Relaxed crystal structures

Li7Pt2 (P-3m1), relaxed in r2SCAN:
{"group": "P-3m1", "cell": {"a": 4.302, "c": 7.9}, "sites": [["Li", "1a", 0, 0, 0], ["Li", "2d", "1/3", "2/3", 0.1052], ["Li", "2d", "1/3", "2/3", 0.4309], ["Li", "2c", 0, 0, 0.3177], ["Pt", "2d", "1/3", "2/3", 0.7675]]}

Li7Ir2 (P-3m1), relaxed in r2SCAN:
{"group": "P-3m1", "cell": {"a": 4.251, "c": 7.662}, "sites": [["Li", "1a", 0, 0, 0], ["Li", "2d", "1/3", "2/3", 0.1067], ["Li", "2d", "1/3", "2/3", 0.4291], ["Li", "2c", 0, 0, 0.3209], ["Ir", "2d", "1/3", "2/3", 0.7687]]}

Li5Ir2Ga2 (P-3m1), relaxed in r2SCAN:
{"group": "P-3m1", "cell": {"a": 4.251, "c": 8.273}, "sites": [["Li", "1a", 0, 0, 0], ["Ir", "2d", "1/3", "2/3", 0.1156], ["Li", "2d", "1/3", "2/3", 0.4233], ["Li", "2c", 0, 0, 0.2917], ["Ga", "2d", "1/3", "2/3", 0.8088]]}

Li7Ir3Ga2 (P-3m1), relaxed in r2SCAN:
{"group": "P-3m1", "cell": {"a": 4.196, "c": 10.362}, "sites": [["Ir", "1a", 0, 0, 0], ["Li", "2d", "1/3", "2/3", 0.0798], ["Li", "2d", "1/3", "2/3", 0.8391], ["Ga", "2c", 0, 0, 0.2482], ["Ir", "2d", "1/3", "2/3", 0.3216], ["Li", "2d", "1/3", "2/3", 0.5774], ["Li", "1b", 0, 0, 0.5]]}

Li5Ir2Ga2 (P-3m1), relaxed in r2SCAN:
{"group": "P-3m1", "cell": {"a": 4.263, "c": 7.882}, "sites": [["Li", "1a", 0, 0, 0], ["Ga", "2d", "1/3", "2/3", 0.128], ["Li", "2d", "1/3", "2/3", 0.4478], ["Li", "2c", 0, 0, 0.3168], ["Ir", "2d", "1/3", "2/3", 0.7986]]}

Li9Ir5Ga4 (P-3m1), relaxed in r2SCAN:
{"group": "P-3m1", "cell": {"a": 4.201, "c": 15.369}, "sites": [["Ir", "1a", 0, 0, 0], ["Li", "2d", "1/3", "2/3", 0.0535], ["Li", "2d", "1/3", "2/3", 0.891], ["Ga", "2c", 0, 0, 0.1669], ["Ir", "2d", "1/3", "2/3", 0.2205], ["Li", "2d", "1/3", "2/3", 0.7188], ["Li", "2c", 0, 0, 0.3344], ["Ga", "2d", "1/3", "2/3", 0.3874], ["Ir", "2d", "1/3", "2/3", 0.5528], ["Li", "1b", 0, 0, 0.5]]}

Li9Ir4Ga5 (P-3m1), relaxed in r2SCAN:
{"group": "P-3m1", "cell": {"a": 4.253, "c": 15.386}, "sites": [["Ga", "1a", 0, 0, 0], ["Li", "2d", "1/3", "2/3", 0.065], ["Li", "2d", "1/3", "2/3", 0.8862], ["Ir", "2c", 0, 0, 0.1594], ["Ga", "2d", "1/3", "2/3", 0.2243], ["Li", "2d", "1/3", "2/3", 0.7253], ["Li", "2c", 0, 0, 0.3301], ["Ir", "2d", "1/3", "2/3", 0.3938], ["Ga", "2d", "1/3", "2/3", 0.5624], ["Li", "1b", 0, 0, 0.5]]}

Li5Ir2Ga2 (P-3m1), relaxed in r2SCAN:
{"group": "P-3m1", "cell": {"a": 4.221, "c": 15.749}, "sites": [["Li", "1a", 0, 0, 0], ["Li", "2d", "1/3", "2/3", 0.05], ["Ir", "2d", "1/3", "2/3", 0.884], ["Ga", "2c", 0, 0, 0.1654], ["Li", "2d", "1/3", "2/3", 0.213], ["Li", "2d", "1/3", "2/3", 0.7282], ["Ir", "2c", 0, 0, 0.3333], ["Ga", "2d", "1/3", "2/3", 0.3734], ["Li", "2d", "1/3", "2/3", 0.5701], ["Li", "1b", 0, 0, 0.5]]}
